Relaxed surfaces of Fe8Ga4V3W (Pm-3m)

Miller indices refer to the conventional cell with roughly a = 5.8 Å. A slab's termination, or an adsorbate's site, needn't be the most stable one. Unless it was free, the lattice is the bulk crystal's, which may come from another functional.

A (110) slab (24 Fe, 12 Ga, 9 V and 3 W atoms, net moment 1 μB), relaxed in r2SCAN with the first 16 atoms held:
48
Lattice="5.757 0 0 0 8.2828 0 0 0 25.1091" pbc="T T F"
W 0 0 11.511
Ga 2.879 0 11.511
Fe 1.448 2.086 11.511
Fe 4.309 2.086 11.511
V 0 4.141 11.511
Ga 2.879 4.141 11.511
Fe 1.448 6.196 11.511
Fe 4.309 6.196 11.511
Fe 1.448 0 13.598
Fe 4.309 0 13.598
Ga 0 2.071 13.582
V 2.879 2.071 13.582
Fe 1.448 4.141 13.566
Fe 4.309 4.141 13.566
Ga 0 6.212 13.582
V 2.879 6.212 13.582
Ga 2.9 0 7.284
Fe 1.457 2.053 7.339
Fe 4.275 2.083 7.324
Ga 2.865 4.141 7.286
Fe 1.457 6.23 7.339
Fe 4.275 6.2 7.324
V 0.074 0 7.536
W 0.004 4.141 7.495
Fe 1.454 0 9.41
Fe 4.287 0 9.431
V 2.886 2.074 9.429
Fe 4.305 4.141 9.45
V 2.886 6.209 9.429
Ga 5.751 2.066 9.454
Fe 1.446 4.141 9.451
Ga 5.751 6.216 9.454
Ga 2.879 0 15.64
Ga 2.88 4.141 15.636
V 0 0 15.67
Fe 1.439 2.056 15.654
Fe 4.319 2.055 15.653
W 0 4.141 15.672
Fe 1.439 6.227 15.654
Fe 4.319 6.228 15.653
V 2.878 2.051 17.535
V 2.878 6.232 17.535
Fe 1.419 0 17.742
Fe 4.342 0 17.742
Ga 0.001 2.07 17.799
Fe 1.446 4.141 17.786
Fe 4.314 4.141 17.789
Ga 0.001 6.213 17.799

A (210) slab (32 Fe, 16 Ga, 12 V and 4 W atoms, net moment 1.9 μB), relaxed in r2SCAN with the first 24 atoms held:
64
Lattice="5.757 0 0 0 13.0962 0 0 0 24.5671" pbc="T T F"
Ga 0 3.929 10.649
V 2.879 3.929 10.649
W 0 10.477 10.649
Ga 2.879 10.477 10.649
Fe 1.448 5.898 11.289
Fe 4.309 5.898 11.289
Fe 1.448 12.456 11.309
Fe 4.309 12.456 11.309
V 0 1.31 11.959
Ga 2.879 1.31 11.959
Ga 0 7.858 11.959
V 2.879 7.858 11.959
Fe 1.448 3.259 12.608
Fe 4.309 3.259 12.608
Fe 1.448 9.817 12.628
Fe 4.309 9.817 12.628
W 0 5.238 13.268
Ga 2.879 5.238 13.268
Ga 0 11.787 13.268
V 2.879 11.787 13.268
Fe 1.448 0.66 13.908
Fe 4.309 0.66 13.908
Fe 1.448 7.218 13.928
Fe 4.309 7.218 13.928
Fe 1.525 0.546 7.433
Fe 4.271 0.513 7.449
Fe 1.308 6.977 7.435
Fe 4.374 7.092 7.469
Ga 2.882 2.631 7.938
Ga 0.049 9.158 7.96
W 0.001 2.509 8.124
V 2.971 9.041 8.138
Fe 1.436 4.625 8.556
Fe 4.306 4.63 8.564
Fe 1.438 11.201 8.56
Fe 4.304 11.17 8.551
V 2.879 0.003 9.401
Ga 2.865 6.535 9.38
V 5.755 6.536 9.409
Ga 0.007 13.085 9.395
Fe 1.445 1.978 10.002
Fe 4.317 1.976 10.007
Fe 1.434 8.494 10.021
Fe 4.294 8.514 9.973
Ga 0.007 2.618 14.564
V 2.859 2.604 14.55
Ga 2.878 9.159 14.567
V 5.74 9.153 14.556
Fe 1.463 4.601 15.235
Fe 1.467 11.117 15.22
Fe 4.311 11.14 15.193
Fe 4.326 4.583 15.253
W 0.003 0.013 15.845
V 2.912 6.563 15.806
Ga 0.02 6.544 15.935
Ga 2.892 13.089 15.919
Fe 1.484 1.955 16.581
Fe 4.315 2.003 16.593
Fe 4.349 8.508 16.56
Fe 1.42 8.578 16.6
V 5.556 3.946 17.085
V 2.684 10.499 17.064
Ga 5.686 10.558 17.148
Ga 2.825 3.984 17.163

A (100) slab (16 Fe, 8 Ga, 6 V and 2 W atoms, net moment 0.2 μB), relaxed in r2SCAN with the first 16 atoms held:
32
Lattice="5.757 0 0 0 5.8568 0 0 0 25.0004" pbc="T T F"
W 0 0 10.298
Ga 2.879 0 10.298
Ga 0 2.928 10.298
V 2.879 2.928 10.298
Fe 1.448 1.475 11.774
Fe 4.309 1.475 11.774
Fe 1.448 4.382 11.774
Fe 4.309 4.382 11.774
Ga 0 0 13.227
V 2.879 0 13.227
V 0 2.928 13.227
Ga 2.879 2.928 13.227
Fe 1.448 1.475 14.68
Fe 4.309 1.475 14.68
Fe 1.448 4.382 14.68
Fe 4.309 4.382 14.68
Ga 0.049 0 7.349
V 2.984 0 7.412
V 0.101 2.928 7.429
Ga 2.914 2.928 7.354
Fe 4.282 1.448 8.788
Fe 1.419 1.502 8.793
Fe 1.419 4.354 8.793
Fe 4.282 4.409 8.788
V 2.878 2.928 16.09
Ga 5.755 2.928 16.094
Ga 2.877 0 16.161
W 5.756 0 16.226
Fe 1.476 1.63 17.664
Fe 4.278 1.632 17.663
Fe 1.476 4.227 17.664
Fe 4.278 4.225 17.663

A (111) slab (32 Fe, 16 Ga, 12 V and 4 W atoms, net moment 2 μB), relaxed in r2SCAN with the first 20 atoms held:
64
Lattice="8.2125 0 0 4.0357 7.1525 0 0 0 28.1646" pbc="T T F"
Fe 6.004 3.506 12.403
Fe 10.139 3.505 12.4
Fe 8.034 7.108 12.4
Fe 12.144 7.092 12.377
Ga 3.965 2.316 13.236
Ga 8.071 2.316 13.236
Ga 5.983 5.892 13.236
Ga 10.089 5.892 13.236
Fe 1.926 1.125 14.068
Fe 6.004 1.126 14.071
Fe 3.932 4.676 14.071
Fe 8.034 4.692 14.094
V 5.983 3.494 14.916
V 10.089 3.494 14.916
V 8.001 7.07 14.916
W 12.107 7.07 14.916
Fe 3.932 2.296 15.739
Fe 8.034 2.312 15.762
Fe 5.962 5.861 15.762
Fe 10.04 5.863 15.764
Fe 12.083 7.056 7.442
V 10.135 5.919 8.337
W 4.002 2.337 8.372
V 8.183 2.431 8.363
V 6.138 5.932 8.363
Fe 6.109 1.123 8.971
Fe 1.97 1.15 8.991
Fe 3.98 4.769 8.971
Fe 8.072 4.714 9.113
Ga 6.04 3.527 9.794
Ga 10.183 3.555 9.818
Ga 8.1 7.122 9.818
Ga 12.185 7.116 9.948
Fe 4.008 2.341 10.677
Fe 8.121 2.339 10.677
Fe 6.028 5.924 10.677
Fe 10.144 5.923 10.697
V 1.954 1.141 11.584
V 6.053 1.141 11.575
V 3.968 4.711 11.575
W 8.079 4.718 11.598
Ga 1.878 1.097 16.586
Ga 5.982 1.097 16.601
Ga 3.895 4.67 16.601
Ga 7.997 4.67 16.628
Fe 5.949 3.474 17.419
Fe 10.04 3.474 17.422
Fe 7.959 7.037 17.422
Fe 12.065 7.045 17.466
V 8.015 2.29 18.235
V 5.933 5.855 18.235
V 10.022 5.853 18.207
W 3.9 2.277 18.323
Fe 5.99 1.005 19.197
Fe 1.834 1.071 19.155
Fe 3.819 4.723 19.197
Fe 7.931 4.631 19.267
Ga 5.79 3.381 19.921
Ga 10.121 3.411 19.95
Ga 7.944 7.139 19.95
Ga 12.125 7.081 20.041
Fe 10.012 5.847 20.548
Fe 7.958 2.394 20.577
Fe 5.996 5.755 20.577
